Relaxed structures: Fm-3m Rh(100) on F-43m InP(100)

5 cells of Rh(100) on 2 of InP(100), with [031] along [001]; the film is strained by −1.9% and −1.9% in the plane and +1.7% along its normal. The learned potential PET-MAD placed the film on the substrate, for up to three pairs of terminations. DFT then relaxed up to 6 Å on each side of the interface, with the rest of the substrate held and the rest of the film rigid, and the same atoms of each slab alone.

The interface (In16P16Rh35), relaxed in r2SCAN+rVV10:
67
Lattice="4.162 4.162 0 -4.162 4.162 0 0 0 48" pbc="T T F"
In -0.001 0.005 6.957
P 0.001 2.387 7.165
P 0.001 5.946 7.162
In -2.08 6.242 8.717
In 2.078 6.242 8.718
P -2.088 4.161 10.206
P 2.088 4.16 10.206
In 0 0 11.669
In 0 4.162 11.669
P 0 2.081 13.141
P 0 6.243 13.141
In -2.081 2.081 14.612
In 2.081 2.081 14.612
P -2.081 4.162 16.084
P 2.081 4.162 16.084
In 0 0 17.555
In 0 4.162 17.555
P 0 2.081 19.027
P 0 6.243 19.027
In -2.081 2.081 20.498
In 2.081 2.081 20.498
P -2.081 4.162 21.97
P 2.081 4.162 21.97
In 0 0 23.441
In 0 4.162 23.441
P 0.026 2.09 24.925
P -0.33 6.202 24.901
In -2.26 2.423 25.992
In 0.78 2.475 27.347
In -0.828 5.109 27.302
P -3.478 3.896 28.136
P 2.014 5.051 28.169
Rh 2.891 3.082 29.003
Rh -0.421 1.445 29.534
Rh 0.4 4.008 29.522
Rh -2.083 4.827 29.705
Rh 1.229 6.512 29.717
Rh 1.258 2.359 31.54
Rh -1.228 3.171 31.55
Rh -3.772 4.016 31.584
Rh 2.083 4.805 31.558
Rh -0.425 5.689 31.57
Rh -2.082 4.847 33.448
Rh -0.431 1.52 33.46
Rh 2.921 3.17 33.47
Rh 0.42 3.999 33.45
Rh 1.251 6.507 33.467
Rh 1.247 2.343 35.383
Rh -1.25 3.175 35.383
Rh -3.747 4.008 35.383
Rh 2.079 4.84 35.383
Rh -0.418 5.672 35.383
Rh -0.417 1.51 37.309
Rh 2.913 3.175 37.309
Rh 0.416 4.007 37.309
Rh -2.082 4.84 37.309
Rh 1.248 6.505 37.309
Rh 1.248 2.34 39.227
Rh -1.249 3.173 39.227
Rh -3.746 4.005 39.227
Rh 2.081 4.837 39.227
Rh -0.416 5.67 39.227
Rh -0.414 1.508 41.085
Rh 2.915 3.173 41.085
Rh 0.418 4.005 41.085
Rh -2.079 4.837 41.085
Rh 1.25 6.502 41.085

The strained slab of Fm-3m Rh(100) alone (Rh35), relaxed in r2SCAN+rVV10:
35
Lattice="4.162 4.162 0 -4.162 4.162 0 0 0 25.6" pbc="T T F"
Rh -0.409 1.488 7.099
Rh 2.919 3.153 7.098
Rh 0.424 3.985 7.098
Rh -2.075 4.818 7.099
Rh 1.256 6.483 7.098
Rh 1.253 2.321 8.958
Rh -1.244 3.153 8.957
Rh -3.741 3.985 8.957
Rh 2.086 4.818 8.957
Rh -0.411 5.65 8.956
Rh -0.412 1.49 10.877
Rh 2.917 3.155 10.877
Rh 0.42 3.987 10.878
Rh -2.077 4.82 10.878
Rh 1.253 6.485 10.878
Rh 1.253 2.324 12.801
Rh -1.244 3.156 12.801
Rh -3.742 3.988 12.801
Rh 2.085 4.821 12.801
Rh -0.412 5.653 12.801
Rh -0.411 1.491 14.726
Rh 2.918 3.156 14.726
Rh 0.421 3.988 14.726
Rh -2.076 4.821 14.726
Rh 1.254 6.486 14.726
Rh 1.254 2.321 16.644
Rh -1.243 3.153 16.644
Rh -3.74 3.986 16.644
Rh 2.086 4.818 16.644
Rh -0.411 5.651 16.644
Rh -0.409 1.489 18.502
Rh 2.921 3.154 18.502
Rh 0.424 3.986 18.502
Rh -2.074 4.818 18.502
Rh 1.256 6.483 18.502

The interface (In16P16Rh35), relaxed in r2SCAN+rVV10:
67
Lattice="4.162 4.162 0 -4.162 4.162 0 0 0 50.4" pbc="T T F"
P 0.004 6.188 7.139
In -1.606 6.25 8.962
In 1.603 6.253 8.972
P -2.086 4.17 10.373
P 2.081 4.167 10.37
In -0.003 0.025 11.868
In -0.002 4.137 11.864
P 0 2.081 13.333
P 0 6.243 13.333
In -2.081 2.081 14.804
In 2.081 2.081 14.804
P -2.081 4.162 16.276
P 2.081 4.162 16.276
In 0 0 17.747
In 0 4.162 17.747
P 0 2.081 19.219
P 0 6.243 19.219
In -2.081 2.081 20.69
In 2.081 2.081 20.69
P -2.081 4.162 22.162
P 2.081 4.162 22.162
In 0 0 23.633
In 0 4.162 23.633
P 0 2.081 25.105
P 0 6.243 25.105
In -2.041 2.102 26.583
In 2.039 2.056 26.577
P 2.088 4.154 28.022
P -1.995 4.174 28.084
In 0.027 7.877 29.452
In 0.136 4.679 29.636
P -0.509 2.126 30.533
Rh 1.182 3.025 31.816
Rh 1.961 5.501 31.823
Rh -0.501 6.358 31.756
Rh 0.348 0.512 31.896
Rh -1.356 3.863 31.859
Rh 2.831 3.842 33.747
Rh -0.51 2.188 33.766
Rh -3.002 3.001 33.763
Rh 0.319 4.681 33.751
Rh -2.159 5.533 33.751
Rh 0.331 0.521 35.671
Rh 1.16 3.02 35.668
Rh -1.343 3.852 35.675
Rh 1.993 5.509 35.672
Rh -0.504 6.347 35.664
Rh -0.506 2.186 37.598
Rh -3.003 3.018 37.598
Rh 2.824 3.85 37.598
Rh 0.327 4.683 37.598
Rh -2.171 5.515 37.598
Rh 0.327 0.521 39.523
Rh 1.16 3.018 39.523
Rh -1.337 3.85 39.523
Rh 1.992 5.515 39.523
Rh -0.505 6.348 39.523
Rh -0.505 2.183 41.441
Rh -3.002 3.015 41.441
Rh 2.825 3.848 41.441
Rh 0.328 4.68 41.441
Rh -2.17 5.513 41.441
Rh 0.33 0.518 43.299
Rh 1.162 3.015 43.299
Rh -1.335 3.848 43.299
Rh 1.995 5.513 43.299
Rh -0.503 6.345 43.299
